Relaxed structures from a DFT study of the gas-phase addition MoOF4 + H2 → MoH(OH)F4

They can include metastable forms and fragments. Learned potentials proposed many of the starting structures.

A free molecule (4 F, 2 H, 1 Mo and 1 O atoms, singlet), relaxed in ωB97X-D3(BJ):
8
pbc="F F F"
Mo -0.293 0.108 0.171
F -1.445 -0.083 1.593
F -1.571 -0.715 -0.831
F 0.369 1.562 1.047
F 0.972 0.257 -1.315
H -0.629 1.289 -0.912
O 0.947 -1.19 0.462
H 1.651 -1.228 -0.215
